Relaxed structures: C2/c Cu6Sn5(110) on I-4 Zr3Te(100)

2 cells of Cu6Sn5(110) on 2 of Zr3Te(100), with [1-12] along [001]; the film is strained by +3.9% and −3.3% in the plane and +0.1% along its normal. The learned potential PET-MAD placed the film on the substrate, for up to three pairs of terminations. DFT then relaxed up to 6 Å on each side of the interface, with the rest of the substrate held and the rest of the film rigid, and the same atoms of each slab alone.

The interface (48 Cu, 40 Sn, 24 Te and 72 Zr atoms), relaxed in r2SCAN+rVV10:
184
Lattice="-11.298 0 0 -5.649 -11.3652 0 0 0 43.2" pbc="T T F"
Te -9.769 -3.494 7.649
Te -4.12 -3.494 7.649
Zr -8.303 -0.997 7.553
Zr -2.654 -0.997 7.553
Zr -11.322 -10.212 7.778
Zr -5.673 -10.212 7.778
Zr -12.579 -4.08 8.22
Zr -6.93 -4.08 8.22
Te -9.622 -7.958 8.562
Te -3.973 -7.958 8.562
Zr -12.463 -7.297 8.815
Zr -6.814 -7.297 8.815
Zr -11.389 -1.236 9.268
Zr -5.74 -1.236 9.268
Zr -13.941 -10.468 9.584
Zr -8.292 -10.468 9.584
Zr -9.993 -5.382 9.921
Zr -4.344 -5.382 9.921
Zr -8.418 -2.49 10.374
Zr -2.769 -2.49 10.374
Zr -11.305 -9.258 10.789
Zr -5.656 -9.258 10.789
Te -12.818 -5.266 10.785
Te -7.169 -5.266 10.785
Zr -14.168 -7.757 11.572
Zr -8.52 -7.757 11.572
Te -10.008 -0.408 11.658
Te -4.359 -0.408 11.658
Zr -11.228 -3.194 11.939
Zr -5.579 -3.194 11.939
Zr -7.181 -0.244 12.469
Zr -1.532 -0.244 12.469
Zr -11.082 -6.617 12.861
Zr -5.433 -6.617 12.861
Zr -8.689 -4.512 13.097
Zr -3.04 -4.512 13.097
Te -12.58 -8.961 13.665
Te -6.931 -8.961 13.665
Zr -15.412 -9.758 13.815
Zr -9.763 -9.758 13.815
Zr -9.763 -1.607 14.248
Zr -4.114 -1.607 14.248
Te -6.931 -2.404 14.399
Te -1.282 -2.404 14.399
Zr -14.338 -6.853 14.966
Zr -8.689 -6.853 14.966
Zr -11.082 -4.748 15.202
Zr -5.433 -4.748 15.202
Zr -12.833 -11.149 15.639
Zr -7.184 -11.149 15.639
Zr -11.223 -8.152 16.148
Zr -5.574 -8.152 16.148
Te -15.665 -10.998 16.436
Te -10.016 -10.998 16.436
Zr -8.548 -3.566 16.5
Zr -2.899 -3.566 16.5
Zr -11.373 -2.116 17.245
Zr -5.724 -2.116 17.245
Te -12.841 -6.049 17.31
Te -7.192 -6.049 17.31
Zr -14.048 -8.896 17.598
Zr -8.399 -8.896 17.598
Zr -10.009 -5.899 18.107
Zr -4.36 -5.899 18.107
Zr -8.254 -0.941 18.534
Zr -2.617 -0.94 18.517
Zr -11.514 -10.219 18.791
Zr -5.863 -10.181 18.779
Te -9.755 -3.271 19.336
Te -4.126 -3.287 19.319
Zr -12.587 -4.068 19.495
Zr -6.95 -4.099 19.533
Zr -12.566 -7.302 19.898
Zr -6.934 -7.277 19.942
Te -9.723 -8.076 20.091
Te -4.087 -8.008 20.168
Zr -11.518 -1.148 20.619
Zr -5.843 -1.171 20.712
Zr -13.945 -10.437 20.845
Zr -8.313 -10.483 20.854
Zr -10.037 -5.47 21.253
Zr -4.452 -5.38 21.377
Zr -2.79 -2.388 21.724
Zr -8.381 -2.476 21.805
Zr -5.773 -9.387 22.017
Zr -11.425 -9.347 21.961
Te -12.906 -5.381 22.102
Te -7.249 -5.335 22.218
Zr -8.51 -8.071 22.965
Te -9.99 -0.399 22.955
Zr -14.202 -7.917 23.091
Te -4.368 -0.267 23.116
Zr -11.272 -3.198 23.228
Zr -5.676 -2.952 23.535
Zr -1.476 -0.145 23.887
Zr -12.895 -11.213 24.02
Sn -10.049 -5.77 24.137
Sn -4.489 -5.598 24.413
Sn -2.684 -3.067 24.556
Sn -11.648 -8.421 24.683
Sn -8.485 -3.005 24.784
Sn -5.212 -9.073 24.863
Cu -13.275 -6.377 25.279
Cu -9.13 -7.606 25.618
Cu -11.305 -1.87 25.577
Cu -13.997 -9.142 25.814
Cu -6.41 -4.162 26.043
Sn -8.493 -9.989 26.158
Sn -11.621 -4.375 26.223
Cu -6.576 -1.563 26.156
Sn -6.751 -6.82 26.255
Cu -4.436 -2.64 26.395
Sn -9.158 -0.479 26.35
Cu -6.014 -11.024 26.54
Cu -4.042 -7.083 26.514
Cu -8.836 -5.207 26.457
Sn -2.104 -1.656 27.213
Sn -10.894 -7.47 27.474
Cu -8.391 -3.039 27.535
Cu -4.44 -0.374 27.505
Sn -12.324 -10.391 27.564
Cu -5.648 -8.841 27.58
Cu -12.994 -6.038 27.721
Sn -3.866 -4.688 27.913
Cu -10.294 -4.975 28.505
Cu -7.503 -10.652 28.557
Sn -14.345 -8.133 28.623
Cu -9.78 -9.527 28.654
Cu -12.568 -3.744 28.712
Sn -5.94 -2.341 28.666
Cu -5.466 -6.685 28.781
Cu -8.252 -0.957 28.828
Sn -7.705 -5.218 28.977
Sn -16.183 -10.939 29.072
Sn -7.346 -8.341 29.731
Sn -10.143 -2.668 29.724
Cu -9.696 -7.18 29.827
Cu -1.235 -1.471 29.775
Cu -13.789 -10.172 30.095
Cu -5.316 -4.49 30.095
Sn -12.154 -6.026 30.234
Sn -3.68 -0.344 30.234
Sn -11.222 -9.126 30.884
Sn -2.748 -3.444 30.884
Cu -6.806 -10.658 31.034
Cu -9.631 -4.975 31.034
Cu -13.652 -7.972 31.36
Sn -4.72 -6.789 31.371
Cu -5.179 -2.29 31.36
Sn -7.545 -1.107 31.371
Sn -15.686 -9.9 32.097
Sn -7.213 -4.218 32.097
Sn -8.824 -7.094 32.346
Sn -11.648 -1.411 32.346
Cu -6.569 -8.532 32.366
Cu -9.393 -2.849 32.366
Cu -13.702 -5.719 32.453
Cu -5.229 -0.037 32.453
Cu -13.075 -10.1 32.554
Cu -4.601 -4.417 32.554
Sn -8.394 -10.637 33.191
Sn -11.219 -4.954 33.191
Cu -10.528 -9.158 33.539
Cu -6.302 -6.335 33.504
Cu -2.054 -3.476 33.539
Cu -9.127 -0.652 33.504
Sn -12.721 -7.753 34.01
Sn -4.247 -2.071 34.01
Cu -8.192 -8.347 34.49
Cu -11.016 -2.665 34.49
Cu -14.665 -9.831 34.621
Cu -10.239 -6.977 34.613
Cu -6.192 -4.148 34.621
Cu -1.766 -1.294 34.613
Sn -12.197 -10.819 34.927
Sn -3.723 -5.136 34.927
Sn -5.652 -8.464 35.032
Sn -8.477 -2.781 35.032
Cu -7.274 -10.392 35.503
Cu -14.688 -7.545 35.537
Cu -10.099 -4.709 35.503
Cu -6.214 -1.862 35.537
Sn -7.88 -6.009 35.713
Sn -10.704 -0.326 35.713

The strained slab of C2/c Cu6Sn5(110) alone (48 Cu and 40 Sn atoms), relaxed in r2SCAN+rVV10:
88
Lattice="-11.298 0 0 -5.649 -11.3652 0 0 0 25.6" pbc="T T F"
Sn -11.327 -8.306 7.112
Sn -2.852 -2.623 7.112
Sn -13.411 -5.959 7.609
Sn -4.936 -0.276 7.609
Cu -12.919 -10.409 8.101
Sn -15.368 -9.294 8.101
Cu -8.918 -7.498 8.094
Cu -4.446 -4.726 8.101
Sn -6.894 -3.611 8.101
Cu -11.74 -1.817 8.094
Sn -8.394 -9.887 8.834
Sn -6.572 -6.601 8.83
Sn -11.219 -4.206 8.834
Sn -9.395 -0.918 8.83
Cu -6.007 -10.961 9.199
Cu -13.095 -8.185 9.175
Cu -8.832 -5.277 9.199
Cu -4.62 -2.502 9.175
Cu -4.029 -6.891 9.265
Cu -6.852 -1.208 9.265
Sn -10.635 -7.407 9.974
Sn -2.16 -1.724 9.974
Cu -5.687 -8.751 10.259
Cu -12.874 -5.965 10.32
Cu -8.509 -3.068 10.259
Cu -4.401 -0.283 10.32
Sn -12.282 -10.244 10.687
Sn -3.809 -4.562 10.687
Cu -7.541 -10.702 11.245
Cu -10.366 -5.019 11.245
Cu -9.73 -9.438 11.415
Cu -12.555 -3.755 11.415
Sn -14.488 -8.009 11.465
Cu -5.512 -6.623 11.481
Sn -6.014 -2.326 11.465
Cu -8.336 -0.94 11.482
Sn -16.18 -10.905 11.653
Sn -7.707 -5.222 11.653
Sn -7.377 -8.35 12.444
Sn -10.202 -2.667 12.444
Cu -9.741 -7.145 12.513
Cu -1.268 -1.463 12.513
Cu -13.848 -10.155 12.822
Cu -5.374 -4.473 12.822
Sn -12.212 -6.009 12.961
Sn -3.739 -0.327 12.961
Sn -11.28 -9.109 13.611
Sn -2.807 -3.426 13.611
Cu -6.865 -10.64 13.76
Cu -9.689 -4.958 13.76
Cu -13.711 -7.955 14.086
Sn -4.779 -6.772 14.098
Cu -5.237 -2.272 14.086
Sn -7.603 -1.089 14.098
Sn -15.745 -9.883 14.824
Sn -7.271 -4.201 14.824
Cu -6.627 -8.515 15.092
Sn -8.882 -7.077 15.073
Cu -9.451 -2.832 15.092
Sn -11.706 -1.394 15.073
Cu -13.761 -5.702 15.179
Cu -5.287 -0.02 15.179
Cu -13.133 -10.083 15.281
Cu -4.659 -4.4 15.281
Sn -8.453 -10.62 15.917
Sn -11.277 -4.937 15.917
Cu -6.361 -6.317 16.231
Cu -9.185 -0.635 16.231
Cu -10.586 -9.141 16.266
Cu -2.113 -3.459 16.266
Sn -12.779 -7.736 16.736
Sn -4.306 -2.054 16.736
Cu -8.25 -8.33 17.217
Cu -11.075 -2.647 17.217
Cu -14.724 -9.814 17.348
Cu -10.298 -6.96 17.34
Cu -6.25 -4.131 17.348
Cu -1.824 -1.277 17.34
Sn -12.255 -10.802 17.653
Sn -3.782 -5.119 17.653
Sn -5.711 -8.447 17.759
Sn -8.535 -2.764 17.759
Cu -7.333 -10.374 18.23
Cu -10.157 -4.692 18.23
Cu -14.746 -7.528 18.264
Cu -6.273 -1.845 18.264
Sn -7.938 -5.992 18.44
Sn -10.763 -0.309 18.44

The interface (48 Cu, 40 Sn, 24 Te and 72 Zr atoms), relaxed in r2SCAN+rVV10:
184
Lattice="-11.298 0 0 -5.649 -11.3652 0 0 0 43.2" pbc="T T F"
Zr -9.896 -5.351 7.431
Zr -4.247 -5.351 7.431
Te -12.736 -5.47 7.666
Te -7.087 -5.47 7.666
Zr -8.544 -2.809 7.811
Zr -2.895 -2.809 7.811
Zr -11.256 -8.964 8.19
Zr -5.607 -8.964 8.19
Te -10.193 -0.427 8.526
Te -4.544 -0.427 8.526
Zr -14.258 -7.74 8.841
Zr -8.609 -7.74 8.841
Zr -11.312 -3.248 9.094
Zr -5.663 -3.248 9.094
Zr -7.332 -0.235 9.598
Zr -1.683 -0.235 9.598
Zr -11.133 -6.585 10.088
Zr -5.484 -6.585 10.088
Zr -8.586 -4.543 10.227
Zr -2.938 -4.543 10.227
Te -12.621 -8.968 10.823
Te -6.972 -8.968 10.823
Zr -15.475 -9.816 10.869
Zr -9.826 -9.816 10.869
Zr -9.757 -1.611 11.319
Zr -4.108 -1.611 11.319
Te -6.922 -2.396 11.577
Te -1.273 -2.396 11.577
Zr -14.347 -6.871 12.139
Zr -8.698 -6.871 12.139
Zr -11.063 -4.739 12.387
Zr -5.414 -4.739 12.387
Zr -12.833 -11.149 12.772
Zr -7.184 -11.149 12.772
Zr -11.223 -8.152 13.28
Zr -5.574 -8.152 13.28
Te -15.665 -10.998 13.568
Te -10.016 -10.998 13.568
Zr -8.548 -3.566 13.633
Zr -2.899 -3.566 13.633
Te -12.841 -6.049 14.443
Te -7.192 -6.049 14.443
Zr -11.373 -2.116 14.378
Zr -5.724 -2.116 14.378
Zr -14.048 -8.896 14.731
Zr -8.399 -8.896 14.731
Zr -10.009 -5.899 15.239
Zr -4.36 -5.899 15.239
Zr -8.258 -0.935 15.677
Zr -2.609 -0.935 15.677
Zr -11.514 -10.195 15.912
Zr -5.865 -10.195 15.912
Te -9.755 -3.278 16.48
Te -4.106 -3.278 16.48
Zr -12.587 -4.075 16.63
Zr -6.938 -4.075 16.63
Zr -12.587 -7.29 17.063
Zr -6.938 -7.29 17.063
Te -9.755 -8.087 17.214
Te -4.106 -8.087 17.214
Zr -11.514 -1.17 17.782
Zr -5.865 -1.17 17.782
Zr -13.907 -10.431 18.017
Zr -8.258 -10.431 18.017
Zr -10.08 -5.457 18.412
Zr -4.429 -5.46 18.447
Zr -8.397 -2.445 18.939
Zr -2.784 -2.439 18.944
Zr -5.74 -9.3 19.216
Te -12.932 -5.286 19.247
Te -7.255 -5.279 19.221
Zr -11.395 -9.311 19.315
Zr -14.268 -7.79 20.033
Zr -8.628 -7.778 19.986
Te -10.003 -0.346 20.124
Zr -11.241 -3.215 20.334
Te -4.394 -0.399 20.292
Zr -5.596 -3.232 20.485
Zr -1.509 -0.277 20.919
Zr -7.221 -0.254 21.114
Zr -11.166 -6.643 21.231
Zr -5.506 -6.594 21.304
Zr -8.757 -4.541 21.549
Zr -3.161 -4.572 21.645
Te -6.965 -9.031 21.867
Te -12.707 -8.966 22.115
Zr -15.508 -9.792 22.379
Zr -9.866 -9.797 22.591
Te -1.477 -2.451 22.718
Zr -9.843 -1.652 22.715
Te -7.051 -2.464 22.913
Zr -8.604 -6.954 23.13
Zr -4.221 -1.568 23.114
Zr -11.226 -4.79 23.501
Zr -14.373 -6.941 23.561
Cu -5.727 -7.558 23.88
Zr -5.712 -4.81 23.867
Cu -11.42 -7.672 23.979
Cu -8.527 -4.626 24.519
Cu -8.485 0 24.591
Sn -5.627 -11.251 24.652
Sn -7.79 -9.286 24.829
Sn -11.646 -10.331 25.064
Cu -15.589 -9.047 25.118
Sn -3.032 -4.293 25.08
Cu -9.223 -11.307 25.37
Sn -10.343 -2.724 25.422
Cu -7.666 -2.497 25.49
Cu -12.351 -5.98 25.604
Cu -7.19 -6.893 25.667
Sn -9.86 -6.702 25.745
Cu -1.829 -1.638 25.724
Cu -4.69 -6.376 26.186
Sn -5.044 -2.012 26.155
Sn -13.633 -7.994 26.342
Cu -12.287 -3.739 26.646
Cu -7.286 -0.51 26.782
Sn -6.986 -4.718 26.921
Cu -8.967 -9.136 27.055
Sn -15.358 -10.684 27.216
Cu -10.668 -10.953 27.612
Cu -13.761 -5.501 27.61
Sn -6.267 -8.314 27.744
Cu -4.539 -4.113 27.719
Cu -11.492 -1.455 27.77
Sn -8.925 -2.393 27.904
Cu -12.853 -9.762 27.978
Cu -8.61 -6.871 27.984
Sn -2.455 -0.06 28.011
Sn -11.014 -5.497 28.201
Cu -4.485 -1.825 28.841
Cu -12.958 -7.467 28.917
Sn -2.167 -3.084 28.887
Sn -10.576 -8.62 28.99
Cu -5.834 -10.538 29.186
Sn -4.241 -6.385 29.205
Cu -8.527 -4.73 29.182
Sn -6.818 -0.607 29.425
Sn -14.454 -9.456 30.026
Sn -5.981 -3.773 30.026
Cu -9.998 -10.992 30.167
Cu -12.822 -5.309 30.167
Cu -5.636 -8.306 30.447
Cu -8.46 -2.624 30.447
Sn -8.001 -7.13 30.508
Sn -10.825 -1.447 30.508
Sn -7.644 -10.272 31.317
Sn -10.469 -4.589 31.317
Cu -9.834 -8.861 31.536
Sn -12.142 -7.46 31.51
Cu -12.658 -3.178 31.536
Sn -3.669 -1.777 31.51
Cu -5.65 -6.044 31.554
Cu -8.475 -0.361 31.554
Cu -16.306 -10.447 31.713
Cu -7.833 -4.764 31.713
Sn -11.584 -10.925 32.289
Sn -3.11 -5.242 32.289
Cu -13.805 -9.52 32.662
Cu -9.593 -6.731 32.746
Cu -5.331 -3.837 32.662
Cu -1.119 -1.048 32.746
Sn -4.769 -8.076 33.009
Sn -7.593 -2.393 33.009
Cu -11.363 -8.607 33.684
Cu -2.889 -2.924 33.684
Cu -6.541 -10.184 33.79
Cu -13.565 -7.302 33.769
Cu -9.366 -4.501 33.79
Cu -5.092 -1.619 33.769
Sn -15.431 -11.26 34.114
Sn -6.958 -5.577 34.114
Sn -8.819 -8.877 34.265
Sn -11.644 -3.194 34.265
Cu -10.858 -10.741 34.866
Cu -6.446 -7.96 34.926
Sn -11.24 -6.209 34.897
Cu -13.682 -5.058 34.866
Cu -9.271 -2.277 34.926
Sn -2.767 -0.526 34.897
Sn -13.245 -9.501 35.419
Sn -4.771 -3.819 35.419
Sn -4.002 -7.063 35.832
Sn -6.826 -1.38 35.832

The strained slab of C2/c Cu6Sn5(110) alone (48 Cu and 40 Sn atoms), relaxed in r2SCAN+rVV10:
88
Lattice="-11.298 0 0 -5.649 -11.3652 0 0 0 25.6" pbc="T T F"
Sn -10.226 -3.843 7.211
Cu -7.936 -5.075 7.297
Sn -7.245 -9.548 7.358
Sn -9.675 -7.028 7.597
Sn -1.15 -1.267 7.627
Sn -2.997 -4.422 7.722
Sn -11.527 -10.078 7.765
Cu -5.625 -4.281 7.856
Cu -9.093 -11.322 8.227
Cu -11.969 -5.663 8.188
Cu -7.819 -2.823 8.166
Cu -5.06 -8.443 8.269
Cu -7.124 -7.088 8.335
Cu -9.972 -1.515 8.334
Sn -5.403 -1.776 8.519
Sn -13.909 -7.59 8.62
Cu -4.806 -6.223 9.248
Cu -9.153 -9.095 9.271
Cu -12.001 -3.41 9.263
Cu -7.658 -0.594 9.25
Cu -11.422 -7.836 9.37
Cu -2.934 -2.154 9.356
Sn -15.548 -10.561 9.452
Sn -7.106 -4.912 9.826
Cu -10.78 -10.997 10.23
Cu -13.632 -5.339 10.21
Cu -12.998 -9.703 10.252
Cu -4.509 -3.977 10.266
Cu -11.596 -1.235 10.447
Sn -6.519 -8.356 10.497
Cu -8.828 -6.933 10.459
Sn -9.274 -2.645 10.488
Sn -8.115 -11.132 10.733
Sn -10.999 -5.44 10.696
Cu -12.992 -7.493 11.435
Cu -4.519 -1.79 11.425
Sn -10.581 -8.714 11.624
Sn -2.112 -3.04 11.614
Cu -5.65 -10.497 11.79
Sn -4.119 -6.331 11.879
Cu -8.674 -4.83 11.885
Sn -6.957 -0.643 11.871
Sn -14.469 -9.454 12.604
Sn -5.996 -3.771 12.604
Cu -10.013 -10.99 12.745
Cu -12.838 -5.308 12.745
Cu -5.651 -8.305 13.025
Cu -8.475 -2.622 13.025
Sn -8.016 -7.128 13.086
Sn -10.841 -1.446 13.086
Sn -7.659 -10.27 13.895
Sn -10.484 -4.588 13.895
Cu -9.849 -8.859 14.114
Sn -12.157 -7.458 14.088
Cu -5.665 -6.042 14.132
Cu -12.673 -3.177 14.114
Sn -3.684 -1.775 14.088
Cu -8.49 -0.36 14.132
Cu -16.321 -10.445 14.291
Cu -7.848 -4.763 14.291
Sn -11.599 -10.923 14.867
Sn -3.125 -5.241 14.867
Cu -13.82 -9.518 15.24
Cu -5.346 -3.836 15.24
Cu -9.608 -6.729 15.324
Cu -1.134 -1.046 15.324
Sn -4.784 -8.074 15.587
Sn -7.608 -2.391 15.587
Cu -11.378 -8.605 16.262
Cu -13.58 -7.3 16.347
Cu -2.904 -2.922 16.262
Cu -5.107 -1.618 16.347
Cu -6.556 -10.182 16.368
Cu -9.381 -4.5 16.368
Sn -15.446 -11.258 16.692
Sn -6.973 -5.576 16.692
Sn -8.835 -8.875 16.843
Sn -11.659 -3.192 16.843
Cu -10.873 -10.739 17.444
Cu -13.697 -5.057 17.444
Cu -6.461 -7.958 17.504
Sn -11.255 -6.207 17.475
Cu -9.286 -2.276 17.504
Sn -2.782 -0.525 17.475
Sn -13.26 -9.5 17.997
Sn -4.786 -3.817 17.997
Sn -4.016 -7.061 18.41
Sn -6.841 -1.378 18.41

The interface (48 Cu, 40 Sn, 24 Te and 72 Zr atoms), relaxed in r2SCAN+rVV10:
184
Lattice="-11.298 0 0 -5.649 -11.3652 0 0 0 43.2" pbc="T T F"
Zr -8.303 -0.997 7.418
Zr -2.654 -0.997 7.418
Te -9.769 -3.494 7.514
Te -4.12 -3.494 7.514
Zr -11.322 -10.212 7.643
Zr -5.673 -10.212 7.643
Zr -12.579 -4.08 8.085
Zr -6.93 -4.08 8.085
Te -9.622 -7.958 8.427
Te -3.973 -7.958 8.427
Zr -12.463 -7.297 8.68
Zr -6.814 -7.297 8.68
Zr -11.389 -1.236 9.132
Zr -5.74 -1.236 9.132
Zr -13.941 -10.468 9.449
Zr -8.292 -10.468 9.449
Zr -9.993 -5.382 9.786
Zr -4.344 -5.382 9.786
Zr -8.418 -2.49 10.239
Zr -2.769 -2.49 10.239
Te -12.818 -5.266 10.649
Te -7.169 -5.266 10.649
Zr -11.305 -9.258 10.654
Zr -5.656 -9.258 10.654
Zr -14.168 -7.757 11.437
Zr -8.52 -7.757 11.437
Te -10.008 -0.408 11.523
Te -4.359 -0.408 11.523
Zr -11.228 -3.194 11.804
Zr -5.579 -3.194 11.804
Zr -7.181 -0.244 12.334
Zr -1.532 -0.244 12.334
Zr -11.082 -6.617 12.726
Zr -5.433 -6.617 12.726
Zr -8.689 -4.512 12.962
Zr -3.04 -4.512 12.962
Te -12.58 -8.961 13.53
Te -6.931 -8.961 13.53
Zr -15.412 -9.758 13.68
Zr -9.763 -9.758 13.68
Zr -9.763 -1.607 14.113
Zr -4.114 -1.607 14.113
Te -6.931 -2.404 14.263
Te -1.282 -2.404 14.263
Zr -14.338 -6.853 14.831
Zr -8.689 -6.853 14.831
Zr -11.082 -4.748 15.067
Zr -5.433 -4.748 15.067
Zr -12.833 -11.149 15.504
Zr -7.184 -11.149 15.504
Zr -11.223 -8.152 16.013
Zr -5.574 -8.152 16.013
Te -15.665 -10.998 16.301
Te -10.016 -10.998 16.301
Zr -8.548 -3.566 16.365
Zr -2.899 -3.566 16.365
Zr -11.373 -2.116 17.11
Zr -5.724 -2.116 17.11
Te -12.841 -6.049 17.175
Te -7.192 -6.049 17.175
Zr -14.048 -8.896 17.463
Zr -8.399 -8.896 17.463
Zr -10.009 -5.899 17.972
Zr -4.36 -5.899 17.972
Zr -8.263 -0.953 18.404
Zr -2.613 -0.952 18.358
Zr -5.864 -10.195 18.599
Zr -11.514 -10.186 18.653
Te -4.114 -3.284 19.17
Te -9.765 -3.312 19.275
Zr -12.598 -4.093 19.405
Zr -6.944 -4.072 19.392
Zr -12.553 -7.263 19.808
Zr -6.909 -7.282 19.772
Te -4.041 -8.042 19.939
Te -9.74 -8.066 19.98
Zr -11.522 -1.173 20.452
Zr -5.887 -1.205 20.511
Zr -8.306 -10.477 20.61
Zr -13.912 -10.431 20.725
Zr -4.391 -5.457 21.108
Zr -10.014 -5.53 21.328
Zr -2.818 -2.475 21.648
Zr -5.714 -9.402 21.715
Zr -8.428 -2.547 21.835
Te -7.138 -5.311 22.046
Zr -11.38 -9.182 22.104
Te -12.848 -5.339 22.05
Zr -8.217 -7.992 22.712
Te -10.002 -0.342 22.81
Te -4.433 -0.34 22.805
Zr -14.262 -7.897 22.946
Zr -11.507 -2.922 23.103
Zr -5.627 -3.105 23.31
Zr -7.264 -11.24 23.506
Cu -3.688 -4.918 23.62
Zr -7.175 -0.145 23.72
Cu -10.372 -7.228 23.929
Sn -9.516 -4.686 24.29
Sn -5.746 -8.394 24.456
Cu -9.712 -9.671 24.578
Sn -2.776 -2.626 24.652
Cu -7.783 -2.815 24.962
Sn -12.307 -8.803 25.052
Cu -5.309 -5.893 25.348
Cu -14.85 -9.783 25.359
Cu -8.085 -7.151 25.402
Cu -5.265 -1.45 25.486
Sn -13.938 -6.113 25.615
Cu -12.071 -4.226 25.59
Cu -2.94 -0.197 25.895
Sn -11.281 -0.125 25.878
Sn -8.106 -0.665 26.406
Sn -10.665 -6.38 26.462
Cu -11.221 -10.672 26.623
Cu -8.321 -4.923 26.648
Cu -4.276 -7.847 26.718
Sn -5.928 -3.705 26.722
Cu -1.339 -2.132 26.814
Sn -8.79 -9.233 27.038
Cu -13.535 -9.652 27.605
Sn -6.718 -6.9 27.707
Cu -10.692 -3.999 27.679
Cu -11.336 -8.471 27.833
Cu -8.44 -2.783 27.831
Cu -4.319 -5.64 27.872
Sn -4 -1.319 27.905
Cu -7.189 -11.29 28.038
Sn -13.342 -4.249 28.172
Sn -16.161 -9.86 28.257
Sn -13.768 -7.37 28.894
Sn -10.894 -1.699 28.889
Cu -11.367 -6.185 29.005
Cu -8.538 -0.474 28.978
Cu -7.288 -9.111 29.246
Cu -4.552 -3.519 29.168
Sn -11.741 -10.692 29.342
Sn -8.894 -4.984 29.357
Sn -9.872 -8.129 30.047
Sn -7.048 -2.446 30.047
Cu -14.328 -9.666 30.189
Cu -11.504 -3.983 30.189
Cu -7.393 -6.98 30.469
Sn -5.027 -5.803 30.529
Cu -4.568 -1.297 30.469
Sn -2.203 -0.121 30.529
Sn -5.384 -8.945 31.339
Sn -2.56 -3.263 31.339
Sn -12.184 -6.133 31.531
Sn -9.36 -0.45 31.531
Cu -10.203 -10.4 31.575
Cu -14.493 -7.534 31.557
Cu -7.378 -4.717 31.575
Cu -11.668 -1.852 31.557
Cu -8.02 -9.12 31.734
Cu -5.196 -3.438 31.734
Sn -12.743 -9.598 32.31
Sn -9.918 -3.916 32.31
Cu -10.522 -8.194 32.684
Cu -7.697 -2.511 32.684
Cu -6.26 -11.087 32.768
Cu -3.436 -5.404 32.768
Sn -8.26 -6.749 33.03
Sn -5.435 -1.066 33.03
Cu -12.964 -7.28 33.706
Cu -10.139 -1.597 33.706
Cu -6.487 -8.857 33.811
Cu -10.761 -5.975 33.79
Cu -3.663 -3.175 33.811
Cu -7.937 -0.293 33.79
Sn -8.895 -9.934 34.135
Sn -6.071 -4.251 34.135
Sn -4.209 -7.55 34.286
Sn -1.384 -1.867 34.286
Sn -15.911 -10.565 34.918
Cu -13.469 -9.414 34.888
Cu -6.582 -6.633 34.948
Sn -13.086 -4.883 34.918
Cu -10.644 -3.732 34.888
Cu -3.758 -0.951 34.948
Sn -11.082 -8.175 35.441
Sn -8.257 -2.492 35.441
Sn -9.027 -5.736 35.854
Sn -6.202 -0.053 35.854
